Relaxed surfaces of CrTiNb8O7 (P4/mmm)

Miller indices refer to the conventional cell with roughly a = 4.2 Å, c = 12.2 Å. A slab's termination, or an adsorbate's site, needn't be the most stable one. Unless it was free, the lattice is the bulk crystal's, which may come from another functional.

A (001) slab (1 Cr, 8 Nb, 7 O and 1 Ti atoms), relaxed in PBEsol with the first 6 atoms held:
17
Lattice="4.2217 0 0 0 4.2217 0 0 0 24.8544" pbc="T T F"
Nb 2.111 0 11.159
Nb 0 2.111 11.159
O 2.111 2.111 11.443
Nb 0 0 13.307
O 2.111 0 13.317
O 0 2.111 13.317
O 2.111 2.111 7.342
Nb 2.111 0 7.806
Nb 0 2.111 7.806
Cr 0 0 9.44
Ti 2.111 2.111 9.425
O 2.111 2.111 15.335
Nb 2.111 0 15.426
Nb 0 2.111 15.426
Nb 0 0 17.345
O 2.111 0 17.448
O 0 2.111 17.448

A (100) slab (3 Cr, 24 Nb, 21 O and 3 Ti atoms), relaxed in PBEsol with the first 17 atoms held:
51
Lattice="4.2217 0 0 0 11.9379 0 0 0 25.3342" pbc="T T F"
Ti 2.111 0 11.612
Nb 0 1.742 11.612
O 2.111 2.027 11.612
O 0 3.901 11.612
Nb 0 5.969 11.612
O 2.111 5.969 11.612
O 0 8.037 11.612
O 2.111 9.911 11.612
Nb 0 10.196 11.612
Cr 0 0 13.723
Nb 2.111 1.742 13.723
Nb 0 3.89 13.723
O 2.111 3.901 13.723
Nb 2.111 5.969 13.723
Nb 0 8.048 13.723
O 2.111 8.037 13.723
Nb 2.111 10.196 13.723
Ti 2.111 0 7.254
O 2.111 1.96 7.323
O 2.111 9.978 7.323
O 0 3.94 7.448
O 0 7.997 7.448
Nb 0 1.843 7.512
O 2.111 5.969 7.469
Nb 0 10.095 7.512
Nb 0 5.969 7.565
Cr 0 0 9.398
Nb 2.111 1.761 9.479
Nb 0 3.877 9.477
Nb 2.111 5.969 9.474
Nb 0 8.061 9.477
Nb 2.111 10.177 9.479
O 2.111 3.888 9.55
O 2.111 8.05 9.55
Ti 2.111 0 15.838
O 2.111 5.969 15.832
Nb 0 1.73 15.856
O 2.111 2.046 15.861
O 0 3.89 15.859
Nb 0 5.969 15.932
O 0 8.048 15.859
O 2.111 9.892 15.861
Nb 0 10.208 15.856
Cr 0 0 17.842
Nb 2.111 5.969 17.849
Nb 2.111 1.61 17.939
Nb 0 3.904 17.866
Nb 0 8.033 17.866
Nb 2.111 10.328 17.939
O 2.111 3.912 18.304
O 2.111 8.026 18.304
